Relaxed structures: Pbca PdS2(001) on Fddd Ag2SO4(011)

3 cells of PdS2(001) on 2 of Ag2SO4(011), with [010] along [100]; the film is strained by +3.9% and −1.5% in the plane and −2.9% along its normal. The learned potential PET-MAD placed the film on the substrate, for up to three pairs of terminations. DFT then relaxed up to 6 Å on each side of the interface, with the rest of the substrate held and the rest of the film rigid, and the same atoms of each slab alone.

The interface (40 Ag, 80 O, 36 Pd and 92 S atoms), relaxed in r2SCAN+rVV10:
248
Lattice="5.7743 0 0 0 16.196 0 0 0 53.76" pbc="T T F"
O 3.51 0.457 6.867
O 3.679 4.506 6.864
O 3.51 8.555 6.867
O 3.679 12.604 6.864
Ag 1.54 1.268 7.235
Ag 5.655 5.317 7.23
Ag 1.54 9.367 7.235
Ag 5.655 13.415 7.23
O 5.27 1.856 7.807
O 1.922 5.903 7.815
O 5.27 9.954 7.807
O 1.922 14.001 7.815
S 4.416 0.644 8.009
S 2.78 4.694 8.012
S 4.416 8.742 8.009
S 2.78 12.792 8.012
O 1.896 3.509 8.168
O 5.301 7.558 8.16
O 1.896 11.607 8.168
O 5.301 15.656 8.16
O 3.641 0.815 9.28
O 3.562 4.867 9.279
O 3.641 8.913 9.28
O 3.562 12.966 9.279
Ag 5.603 3.493 9.535
Ag 1.594 7.54 9.535
Ag 5.603 11.591 9.535
Ag 1.594 15.638 9.535
Ag 2.846 2.67 10.532
Ag 4.365 6.719 10.532
Ag 2.846 10.768 10.532
Ag 4.365 14.817 10.532
O 0.85 1.332 10.826
O 0.593 5.382 10.827
O 0.85 9.43 10.826
O 0.593 13.48 10.827
O 4.93 2.666 11.903
O 2.288 6.715 11.903
O 4.93 10.764 11.903
O 2.288 14.813 11.903
S 0 1.453 12.041
S 1.444 5.502 12.041
S 0 9.551 12.041
S 1.444 13.6 12.041
O 4.93 0.24 12.178
O 2.288 4.29 12.178
O 4.93 8.338 12.178
O 2.288 12.388 12.178
O 0.844 1.578 13.255
O 0.6 5.627 13.255
O 0.844 9.676 13.255
O 0.6 13.725 13.255
Ag 2.887 0.299 13.475
Ag 4.331 4.348 13.475
Ag 2.887 8.397 13.475
Ag 4.331 12.446 13.475
Ag 1.444 3.473 14.562
Ag 0 7.522 14.562
Ag 1.444 11.571 14.562
Ag 0 15.62 14.562
O 3.487 2.194 14.782
O 3.731 6.243 14.782
O 3.487 10.292 14.782
O 3.731 14.341 14.782
O 5.175 3.531 15.858
O 2.043 7.58 15.858
O 5.175 11.629 15.858
O 2.043 15.678 15.858
S 4.331 2.318 15.996
S 2.887 6.367 15.996
S 4.331 10.416 15.996
S 2.887 14.466 15.996
O 5.175 1.106 16.134
O 2.043 5.155 16.134
O 5.175 9.204 16.134
O 2.043 13.253 16.134
O 3.487 2.443 17.21
O 3.731 6.492 17.21
O 3.487 10.541 17.21
O 3.731 14.59 17.21
Ag 1.444 1.164 17.43
Ag 0 5.213 17.43
Ag 1.444 9.262 17.43
Ag 0 13.311 17.43
Ag 4.331 0.289 18.517
Ag 2.887 4.338 18.517
Ag 4.331 8.387 18.517
Ag 2.887 12.436 18.517
O 0.844 3.059 18.737
O 0.6 7.108 18.737
O 0.844 11.157 18.737
O 0.6 15.206 18.737
O 2.288 0.347 19.814
O 4.93 4.396 19.814
O 2.288 8.445 19.814
O 4.93 12.495 19.814
S 0 3.184 19.951
S 1.444 7.233 19.951
S 0 11.282 19.951
S 1.444 15.331 19.951
O 4.93 1.971 20.089
O 2.288 6.02 20.089
O 4.93 10.069 20.089
O 2.288 14.118 20.089
O 0.851 3.322 21.168
O 0.596 7.353 21.168
O 0.841 11.395 21.174
O 0.596 15.47 21.168
Ag 2.888 10.206 21.312
Ag 4.328 14.304 21.344
Ag 2.872 2.06 21.391
Ag 4.353 6.053 21.396
Ag 5.451 9.248 22.463
O 3.664 12.154 22.494
Ag 1.46 13.28 22.452
Ag 0.139 1.185 22.555
Ag 1.714 5.223 22.552
O 3.739 0.05 22.666
O 3.647 3.816 22.841
O 3.551 7.859 22.76
O 1.824 9.409 23.463
O 5.36 5.315 23.669
S 4.294 12.26 23.842
O 5.243 13.41 23.838
S 2.933 0.034 23.926
S 2.648 8.234 23.889
O 1.993 15.078 23.885
O 2.133 1.289 24.006
S 4.573 4.082 23.981
O 5.51 2.934 24.142
O 5.051 11.005 24.122
O 1.754 7.075 24.174
Ag 1.378 11.271 24.91
O 3.255 12.491 24.862
Ag 5.438 7.376 24.958
O 3.436 8.599 25.076
O 3.821 16.129 25.097
O 3.807 4.299 25.223
Ag 0.124 15.243 25.214
Ag 1.715 3.275 25.308
S 4.559 1.418 27.299
S 1.621 5.165 27.261
S 4.549 6.749 27.275
S 1.627 16.012 27.303
S 1.631 10.642 27.367
S 4.573 12.214 27.383
Pd 2.298 7.327 27.828
Pd 2.302 1.951 27.925
Pd 5.184 4.632 27.929
Pd 5.192 10.05 27.957
Pd 2.319 12.758 28.003
Pd 5.198 15.472 27.986
S 2.945 4.101 28.518
S 0.089 7.881 28.478
S 2.973 9.451 28.481
S 2.96 14.917 28.52
S 0.068 2.5 28.554
S 0.094 13.319 28.61
S 2.934 1.386 31.011
S 0.049 5.197 31.02
S 2.937 6.783 31.015
S 0.05 10.589 31.019
S 2.937 12.178 31.019
S 0.048 15.992 31.019
Pd 5.169 1.942 31.61
Pd 2.284 4.64 31.622
Pd 5.169 7.338 31.622
Pd 2.284 10.037 31.622
Pd 5.171 12.737 31.614
Pd 2.285 15.434 31.612
S 1.628 2.495 32.218
S 4.519 4.082 32.225
S 1.628 7.894 32.218
S 4.519 9.481 32.225
S 1.628 13.293 32.218
S 4.519 14.88 32.225
S 4.518 1.381 34.688
S 1.624 5.196 34.689
S 4.518 6.779 34.688
S 1.624 10.594 34.689
S 4.518 12.178 34.688
S 1.624 15.993 34.689
Pd 2.279 1.937 35.283
Pd 5.167 4.636 35.286
Pd 2.279 7.336 35.283
Pd 5.167 10.034 35.286
Pd 2.279 12.734 35.283
Pd 5.167 15.433 35.286
S 0.043 2.493 35.882
S 2.932 4.079 35.879
S 0.043 7.891 35.882
S 2.932 9.478 35.879
S 0.043 13.29 35.882
S 2.932 14.877 35.879
S 2.936 1.378 38.356
S 0.043 5.196 38.355
S 2.936 6.777 38.356
S 0.043 10.594 38.355
S 2.936 12.176 38.356
S 0.043 15.993 38.355
Pd 5.168 1.941 38.949
Pd 5.168 7.339 38.949
Pd 5.168 12.738 38.949
Pd 2.281 4.637 38.952
Pd 2.281 10.036 38.952
Pd 2.281 15.434 38.952
S 1.628 2.495 39.542
S 4.519 4.082 39.55
S 1.628 7.894 39.542
S 4.519 9.481 39.55
S 1.628 13.293 39.542
S 4.519 14.88 39.55
S 4.518 1.381 42.012
S 1.624 5.196 42.013
S 4.518 6.779 42.012
S 1.624 10.594 42.013
S 4.518 12.178 42.012
S 1.624 15.993 42.013
Pd 2.279 1.937 42.608
Pd 5.167 4.636 42.61
Pd 2.279 7.336 42.608
Pd 5.167 10.034 42.61
Pd 2.279 12.734 42.608
Pd 5.167 15.433 42.61
S 0.047 2.495 43.198
S 2.93 4.081 43.197
S 0.047 7.893 43.198
S 2.93 9.479 43.197
S 0.047 13.292 43.198
S 2.93 14.878 43.197
S 2.913 1.377 45.675
S 0.023 5.194 45.677
S 2.913 6.776 45.675
S 0.023 10.593 45.677
S 2.913 12.175 45.675
S 0.023 15.992 45.677
Pd 5.146 1.946 46.232
Pd 2.26 4.625 46.232
Pd 5.146 7.345 46.232
Pd 2.26 10.024 46.232
Pd 5.146 12.743 46.232
Pd 2.26 15.422 46.232
S 1.6 2.492 46.866
S 4.487 4.079 46.87
S 1.6 7.891 46.866
S 4.487 9.478 46.87
S 1.6 13.29 46.866
S 4.487 14.877 46.87

The strained slab of Pbca PdS2(001) alone (36 Pd and 72 S atoms), relaxed in r2SCAN+rVV10:
108
Lattice="5.7743 0 0 0 16.196 0 0 0 33.6" pbc="T T F"
S 4.502 1.368 7.016
S 1.614 5.186 7.016
S 4.502 6.766 7.016
S 1.613 10.585 7.016
S 4.502 12.165 7.016
S 1.615 15.983 7.016
Pd 2.278 1.914 7.662
Pd 5.164 4.639 7.661
Pd 2.278 7.314 7.661
Pd 5.164 10.037 7.662
Pd 2.277 12.712 7.661
Pd 5.165 15.437 7.662
S 0.045 2.483 8.218
S 2.931 4.071 8.218
S 0.045 7.881 8.218
S 2.93 9.471 8.218
S 0.044 13.28 8.218
S 2.932 14.868 8.219
S 2.943 1.37 10.704
S 0.056 5.183 10.706
S 2.943 6.768 10.704
S 0.056 10.582 10.706
S 2.943 12.167 10.704
S 0.056 15.98 10.706
Pd 5.176 1.929 11.301
Pd 2.29 4.625 11.303
Pd 5.176 7.327 11.301
Pd 2.29 10.024 11.303
Pd 5.176 12.726 11.301
Pd 2.29 15.423 11.303
S 1.633 2.484 11.901
S 4.524 4.07 11.908
S 1.633 7.882 11.901
S 4.524 9.469 11.908
S 1.633 13.281 11.901
S 4.524 14.868 11.908
S 4.523 1.369 14.371
S 1.629 5.184 14.372
S 4.523 6.767 14.371
S 1.629 10.583 14.372
S 4.523 12.166 14.371
S 1.629 15.981 14.372
Pd 2.284 1.925 14.967
Pd 5.172 4.624 14.969
Pd 2.284 7.324 14.967
Pd 5.172 10.023 14.969
Pd 2.284 12.723 14.967
Pd 5.172 15.421 14.969
S 0.048 2.481 15.565
S 2.937 4.068 15.562
S 0.048 7.879 15.565
S 2.937 9.466 15.562
S 0.048 13.278 15.565
S 2.937 14.865 15.562
S 2.941 1.367 18.039
S 0.048 5.184 18.038
S 2.941 6.765 18.039
S 0.048 10.582 18.038
S 2.941 12.164 18.039
S 0.048 15.981 18.038
Pd 5.173 1.929 18.632
Pd 2.286 4.625 18.635
Pd 5.173 7.328 18.632
Pd 2.286 10.024 18.635
Pd 5.173 12.726 18.632
Pd 2.286 15.422 18.635
S 1.633 2.484 19.225
S 4.524 4.07 19.233
S 1.633 7.882 19.225
S 4.524 9.469 19.233
S 1.633 13.281 19.225
S 4.524 14.868 19.233
S 4.523 1.369 21.695
S 1.629 5.184 21.696
S 4.523 6.767 21.695
S 1.629 10.583 21.696
S 4.523 12.166 21.695
S 1.629 15.981 21.696
Pd 2.284 1.925 22.291
Pd 5.172 4.624 22.293
Pd 2.284 7.324 22.291
Pd 5.172 10.023 22.293
Pd 2.284 12.723 22.291
Pd 5.172 15.421 22.293
S 0.052 2.483 22.881
S 2.935 4.069 22.88
S 0.052 7.881 22.881
S 2.935 9.468 22.88
S 0.052 13.28 22.881
S 2.935 14.866 22.88
S 2.918 1.365 25.358
S 0.028 5.183 25.36
S 2.918 6.764 25.358
S 0.028 10.581 25.36
S 2.918 12.163 25.358
S 0.028 15.98 25.36
Pd 5.151 1.934 25.915
Pd 2.265 4.613 25.915
Pd 5.151 7.333 25.915
Pd 2.265 10.012 25.915
Pd 5.151 12.732 25.915
Pd 2.265 15.411 25.915
S 1.605 2.48 26.549
S 1.605 7.879 26.549
S 1.605 13.278 26.549
S 4.492 4.067 26.553
S 4.492 9.466 26.553
S 4.492 14.865 26.553
